Relaxed crystal structures

LuBr3 (P63/mmc), relaxed in HSE06+D3:
{"group": "P6_3/mmc", "cell": {"a": 9.454, "c": 3.643}, "sites": [["Lu", "2c", "1/3", "2/3", 0.25], ["Br", "6h", 0.793, 0.586, 0.25]]}

LuI3 (P63/mmc), relaxed in HSE06+D3:
{"group": "P6_3/mmc", "cell": {"a": 10.179, "c": 3.897}, "sites": [["Lu", "2c", "1/3", "2/3", 0.25], ["I", "6h", 0.7946, 0.5892, 0.25]]}

ScI3 (P63/mmc), relaxed in HSE06+D3:
{"group": "P6_3/mmc", "cell": {"a": 10.075, "c": 3.767}, "sites": [["Sc", "2c", "1/3", "2/3", 0.25], ["I", "6h", 0.7917, 0.5834, 0.25]]}

InBr3 (P63/mmc), relaxed in HSE06+D3:
{"group": "P6_3/mmc", "cell": {"a": 9.372, "c": 3.585}, "sites": [["In", "2c", "1/3", "2/3", 0.25], ["Br", "6h", 0.7916, 0.5832, 0.25]]}

SbI3 (P63/mmc), relaxed in HSE06+D3:
{"group": "P6_3/mmc", "cell": {"a": 10.073, "c": 4.013}, "sites": [["Sb", "2c", "1/3", "2/3", 0.25], ["I", "6h", 0.7972, 0.5944, 0.25]]}

Cs3Sb (P63/mmc), relaxed in HSE06+D3:
{"group": "P6_3/mmc", "cell": {"a": 8.221, "c": 6.218}, "sites": [["Sb", "2c", "1/3", "2/3", 0.25], ["Cs", "6h", 0.821, 0.642, 0.25]]}

Hg3Xe (P63/mmc), relaxed in HSE06+D3:
{"group": "P6_3/mmc", "cell": {"a": 7.984, "c": 5.679}, "sites": [["Xe", "2c", "1/3", "2/3", 0.25], ["Hg", "6h", 0.8564, 0.7128, 0.25]]}

HeHg3 (P63/mmc), relaxed in HSE06+D3:
{"group": "P6_3/mmc", "cell": {"a": 6.434, "c": 5.177}, "sites": [["He", "2c", "1/3", "2/3", 0.25], ["Hg", "6h", 0.8282, 0.6564, 0.25]]}

YI3 (P63/mmc), relaxed in HSE06+D3:
{"group": "P6_3/mmc", "cell": {"a": 10.198, "c": 3.959}, "sites": [["Y", "2c", "1/3", "2/3", 0.25], ["I", "6h", 0.7959, 0.5918, 0.25]]}

LaI3 (P63/mmc), relaxed in HSE06+D3:
{"group": "P6_3/mmc", "cell": {"a": 10.168, "c": 4.204}, "sites": [["La", "2c", "1/3", "2/3", 0.25], ["I", "6h", 0.8007, 0.6014, 0.25]]}

GaI3 (P63/mmc), relaxed in HSE06+D3:
{"group": "P6_3/mmc", "cell": {"a": 10.493, "c": 4.54}, "sites": [["Ga", "2c", "1/3", "2/3", 0.25], ["I", "6h", 0.1984, 0.3968, 0.25]]}

BI3 (P63/mmc), relaxed in HSE06+D3:
{"group": "P6_3/mmc", "cell": {"a": 7.819, "c": 7.087}, "sites": [["B", "2c", "1/3", "2/3", 0.25], ["I", "6h", 0.178, 0.356, 0.25]]}

BI3 (P63/m), relaxed in HSE06+D3:
{"group": "P6_3/m", "cell": {"a": 6.883, "c": 7.084}, "sites": [["B", "2c", "1/3", "2/3", 0.25], ["I", "6h", 0.0357, 0.3525, 0.25]]}
